Relaxed point defects in VIn5Hg2K8Te16 (I-4m2)

Each is one defect in a periodic cell, named by the atoms that it adds and removes. Nearby atoms may have rearranged, and its site needn't be the most stable one. Unless it was free, the lattice is the bulk crystal's, which may come from another functional.

One interstitial Cu atom (CuHg4In10K16Te32V2, net moment 1 μB), relaxed in r2SCAN+rVV10 with the lattice free:
65
Lattice="-12.18 0.0013 0.0206 0.0014 -12.1269 0.0006 -12.2033 -12.1262 14.6086" pbc="T T T"
In -0.041 -6.064 0.004
In -6.164 -12.125 0.064
V -0.084 -12.118 0.076
Te -10.177 -12.125 1.584
Te -2.169 -12.122 1.584
Te -6.133 -9.951 1.845
Te -12.234 -8.226 1.827
Te -12.235 -3.897 1.824
Te -6.135 -2.17 1.848
Te -8.285 -6.062 1.86
Te -3.985 -6.064 1.856
Hg -12.288 -12.124 3.617
K -9.241 -9.12 3.627
In -12.245 -6.061 3.637
K -9.244 -3.001 3.627
In -6.113 -12.123 3.652
K -15.222 -9.094 3.667
Hg -6.135 -6.063 3.704
K -15.223 -3.027 3.668
Te -10.066 -6.06 5.425
Te -12.239 -14.261 5.513
Te -16.14 -12.125 5.48
Te -8.269 -12.125 5.459
Te -12.239 -9.984 5.511
Te -14.381 -6.06 5.473
Te -6.111 -16.146 5.783
Te -6.113 -8.108 5.783
K -9.244 -15.16 7.231
K -9.246 -9.086 7.231
K -15.174 -15.051 7.331
In -6.107 -12.126 7.294
K -15.177 -9.199 7.33
In -12.207 -6.062 7.267
V -6.118 -6.064 7.275
In -12.249 -12.122 7.37
Te -16.251 -18.189 8.797
Te -8.16 -18.191 8.776
Te -9.823 -12.123 8.884
Te -12.204 -16.044 9.133
Te -18.301 -14.296 9.12
Te -18.304 -9.957 9.123
Te -12.208 -8.207 9.129
Te -14.34 -12.125 9.308
K -15.308 -21.155 10.936
Hg -18.285 -18.192 10.887
K -15.307 -15.219 10.937
K -9.119 -15.218 10.904
In -18.33 -12.127 10.897
K -9.142 -9.057 10.908
In -12.225 -18.191 10.957
Hg -11.39 -12.202 11.039
Cu -13.786 -12.102 11.887
Te -18.331 -20.335 12.746
Te -18.329 -16.049 12.747
Te -22.257 -18.191 12.802
Te -14.392 -18.187 12.766
Te -20.438 -12.128 12.771
Te -16.222 -12.132 12.763
Te -12.313 -22.251 12.991
Te -12.317 -14.135 13.011
K -21.348 -21.17 14.597
K -15.352 -21.151 14.599
In -18.341 -18.192 14.611
K -21.345 -15.209 14.597
K -15.363 -15.228 14.605
